Relaxed surfaces of Ir5Ru2 (R-3m)

Miller indices refer to the conventional cell with roughly a = 2.7 Å, c = 46.1 Å. A slab's termination, or an adsorbate's site, needn't be the most stable one. Unless it was free, the lattice is the bulk crystal's, which may come from another functional.

A (0001) slab (5 Ir and 2 Ru atoms), relaxed in r2SCAN with the first 3 atoms held:
7
Lattice="2.7206 0 0 -1.3603 2.3561 0 0 0 27.5181" pbc="T T F"
Ir 0 0 11.544
Ru 0 1.571 13.737
Ir 0 0 15.878
Ir 0 0 7.258
Ru 1.36 0.785 9.362
Ir 0 1.571 18.093
Ir 0 0 20.261

A (0001) slab (5 Ir and 2 Ru atoms), relaxed in r2SCAN:
7
Lattice="2.7206 0 0 -1.3603 2.3561 0 0 0 27.5469" pbc="T T F"
Ir 0 0 7.268
Ir 0 1.571 9.46
Ru 0 0 11.583
Ir 0 1.571 13.773
Ru 1.36 0.785 15.964
Ir 0 1.571 18.087
Ir 1.36 0.785 20.279

A (10-11) slab (25 Ir and 10 Ru atoms), relaxed in r2SCAN:
35
Lattice="2.7206 0 0 -1.3603 15.3476 0 0 0 25.1763" pbc="T T F"
Ru 0 13.117 7.363
Ir 0 8.763 7.57
Ir 0 4.364 7.768
Ir 0 0.007 8.002
Ir 1.36 10.998 8.057
Ir 1.36 6.591 8.246
Ru 1.36 2.224 8.542
Ru 1.36 13.228 9.542
Ir 1.36 8.882 9.826
Ir 1.36 4.439 10.02
Ir 1.36 0.109 10.272
Ir 0 11.152 10.453
Ir 0 6.707 10.65
Ru 0 2.336 10.87
Ru 0 13.353 11.942
Ir 0 8.996 12.153
Ir 0 4.566 12.355
Ir 0 0.241 12.588
Ir 1.36 11.264 12.821
Ir 1.36 6.834 13.023
Ru 1.36 2.476 13.234
Ru 1.36 13.493 14.306
Ir 1.36 9.123 14.527
Ir 1.36 4.678 14.723
Ir 1.36 0.374 14.904
Ir 0 11.391 15.156
Ir 0 6.947 15.35
Ru 0 2.602 15.634
Ru 0.001 13.605 16.634
Ir 0 9.238 16.931
Ir 0 4.832 17.119
Ir 0 0.476 17.175
Ir 1.361 11.466 17.408
Ir 1.36 7.067 17.606
Ru 1.361 2.712 17.813

A (10-14) slab (25 Ir and 10 Ru atoms), relaxed in r2SCAN:
35
Lattice="2.7206 0 0 0 15.6461 0 0 0 25.3929" pbc="T T F"
Ir 0 4.345 7.334
Ir 1.36 6.583 7.638
Ru 1.36 13.375 7.879
Ir 0 0.042 8.198
Ru 1.36 2.306 8.403
Ir 1.36 9.088 8.639
Ir 0 11.354 8.865
Ir 1.36 4.713 9.555
Ir 0 7.087 9.849
Ru 0 13.783 10.011
Ir 1.36 0.465 10.423
Ru 0 2.776 10.692
Ir 0 9.527 10.926
Ir 1.36 11.865 11.223
Ir 0 5.186 11.862
Ir 1.36 7.526 12.176
Ru 1.36 14.288 12.37
Ir 0 0.946 12.696
Ru 1.36 3.25 13.023
Ir 1.36 10.012 13.217
Ir 0 12.352 13.53
Ir 1.36 5.674 14.17
Ir 0 8.011 14.467
Ru 0 14.762 14.7
Ir 1.36 1.427 14.97
Ru 0 3.756 15.382
Ir 0 10.451 15.543
Ir 1.36 12.825 15.838
Ir 0 6.184 16.528
Ir 1.36 8.45 16.754
Ru 1.36 15.232 16.99
Ir 0 1.85 17.195
Ru 1.36 4.164 17.514
Ir 1.36 10.956 17.755
Ir 0 13.193 18.059
